Relaxed structures: HfCr2N

The Cr and Hf atoms of HfCr2N were arranged in different patterns on the sites that they share. All patterns used one cell of 8 atoms with 6 of these sites, and the atoms and the lattice relaxed.

HfCr2N (Immm), spin-polarized, relaxed in PBEsol (VASP) (doubtful):
{"group": "Immm", "cell": {"a": 4.039, "b": 5.777, "c": 8.656}, "sites": [["Cr", "4g", 0, 0.2682, 0], ["Cr", "4i", 0, 0, 0.3631], ["Hf", "4j", 0, 0.5, 0.3183], ["N", "4h", 0, 0.2504, 0.5]]}

HfCr2N (Cm), spin-polarized, relaxed in PBEsol (VASP) (doubtful):
{"group": "Cm", "cell": {"a": 8.069, "b": 4.307, "c": 5.668, "beta": 99.57}, "sites": [["Cr", "2a", 0.1576, 0.5, 0.2876], ["Cr", "2a", 0.1816, 0.5, 0.7981], ["Cr", "2a", 0.3407, 0, 0.7143], ["Cr", "2a", 0.4841, 0.5, 0.9915], ["Hf", "2a", 0.0068, 0, 0.5107], ["Hf", "2a", 0.3103, 0, 0.1943], ["N", "2a", 0.0085, 0.5, 0.5109], ["N", "2a", 0.0103, 0.5, 0.9927]]}

HfCr2N (Amm2), spin-polarized, relaxed in r2SCAN (VASP) (doubtful):
{"group": "Amm2", "cell": {"a": 3.085, "b": 3.976, "c": 9.323}, "sites": [["Cr", "2a", 0, 0, 0.05], ["Cr", "2b", 0.5, 0, 0.6272], ["Hf", "2b", 0.5, 0, 0.3326], ["N", "2a", 0, 0, 0.4902]]}

HfCr2N (Amm2), spin-polarized, relaxed in PBEsol (VASP):
{"group": "Amm2", "cell": {"a": 2.956, "b": 3.786, "c": 9.266}, "sites": [["Cr", "2a", 0, 0, 0.051], ["Cr", "2b", 0.5, 0, 0.6248], ["Hf", "2b", 0.5, 0, 0.3276], ["N", "2a", 0, 0, 0.4966]]}
